Relaxed crystal structures

Sn2SeI2 (R-3m), relaxed in r2SCAN+rVV10:
{"group": "R-3m", "cell": {"a": 4.358, "c": 31.587}, "sites": [["Sn", "6c", 0, 0, 0.3862], ["Se", "3a", 0, 0, 0], ["I", "6c", 0, 0, 0.2193]]}

In2Se3 (R-3m), relaxed in r2SCAN+rVV10:
{"group": "R-3m", "cell": {"a": 3.959, "c": 28.105}, "sites": [["In", "6c", 0, 0, 0.3994], ["Se", "3a", 0, 0, 0], ["Se", "6c", 0, 0, 0.22]]}

Cd2SeI2 (R-3m), relaxed in r2SCAN+rVV10:
{"group": "R-3m", "cell": {"a": 4.13, "c": 30.535}, "sites": [["Cd", "6c", 0, 0, 0.3854], ["Se", "3a", 0, 0, 0], ["I", "6c", 0, 0, 0.2233]]}

Tl2CaS2 (R-3m), relaxed in r2SCAN+rVV10:
{"group": "R-3m", "cell": {"a": 4.053, "c": 28.876}, "sites": [["Ca", "3a", 0, 0, 0], ["S", "6c", 0, 0, 0.3888], ["Tl", "6c", 0, 0, 0.2177]]}

Tl2BaS2 (R-3m), relaxed in r2SCAN+rVV10:
{"group": "R-3m", "cell": {"a": 4.388, "c": 27.786}, "sites": [["Ba", "3a", 0, 0, 0], ["S", "6c", 0, 0, 0.3999], ["Tl", "6c", 0, 0, 0.2102]]}

Cd2SI2 (R-3m), relaxed in r2SCAN+rVV10:
{"group": "R-3m", "cell": {"a": 4.059, "c": 30.236}, "sites": [["Cd", "6c", 0, 0, 0.3829], ["S", "3a", 0, 0, 0], ["I", "6c", 0, 0, 0.2243]]}

BaAg2S2 (R-3m), relaxed in r2SCAN+rVV10:
{"group": "R-3m", "cell": {"a": 4.332, "c": 22.902}, "sites": [["Ba", "3a", 0, 0, 0], ["S", "6c", 0, 0, 0.2487], ["Ag", "6c", 0, 0, 0.4392]]}

Ba2PtI2 (R-3m), relaxed in r2SCAN+rVV10:
{"group": "R-3m", "cell": {"a": 4.732, "c": 32.52}, "sites": [["Ba", "6c", 0, 0, 0.3874], ["Pt", "3a", 0, 0, 0], ["I", "6c", 0, 0, 0.2175]]}

Ca2PtI2 (R-3m), relaxed in r2SCAN:
{"group": "R-3m", "cell": {"a": 4.303, "c": 32.104}, "sites": [["Ca", "6c", 0, 0, 0.3843], ["Pt", "3a", 0, 0, 0], ["I", "6c", 0, 0, 0.2248]]}

Tl2BaTe2 (R-3m), relaxed in r2SCAN+rVV10:
{"group": "R-3m", "cell": {"a": 4.855, "c": 28.054}, "sites": [["Ba", "3a", 0, 0, 0], ["Te", "6c", 0, 0, 0.4066], ["Tl", "6c", 0, 0, 0.2012]]}

Pb2SI2 (R-3m), relaxed in r2SCAN+rVV10:
{"group": "R-3m", "cell": {"a": 4.372, "c": 31.739}, "sites": [["Pb", "6c", 0, 0, 0.3846], ["S", "3a", 0, 0, 0], ["I", "6c", 0, 0, 0.2193]]}

Pb2SBr2 (R-3m), relaxed in r2SCAN+rVV10:
{"group": "R-3m", "cell": {"a": 4.282, "c": 29.517}, "sites": [["Pb", "6c", 0, 0, 0.3905], ["S", "3a", 0, 0, 0], ["Br", "6c", 0, 0, 0.217]]}

Mg2TeI2 (R-3m), relaxed in r2SCAN+rVV10:
{"group": "R-3m", "cell": {"a": 4.17, "c": 30.849}, "sites": [["Mg", "6c", 0, 0, 0.3892], ["Te", "3a", 0, 0, 0], ["I", "6c", 0, 0, 0.2238]]}

Cd2SeBr2 (R-3m), relaxed in r2SCAN+rVV10:
{"group": "R-3m", "cell": {"a": 3.988, "c": 28.553}, "sites": [["Cd", "6c", 0, 0, 0.3905], ["Se", "3a", 0, 0, 0], ["Br", "6c", 0, 0, 0.2212]]}
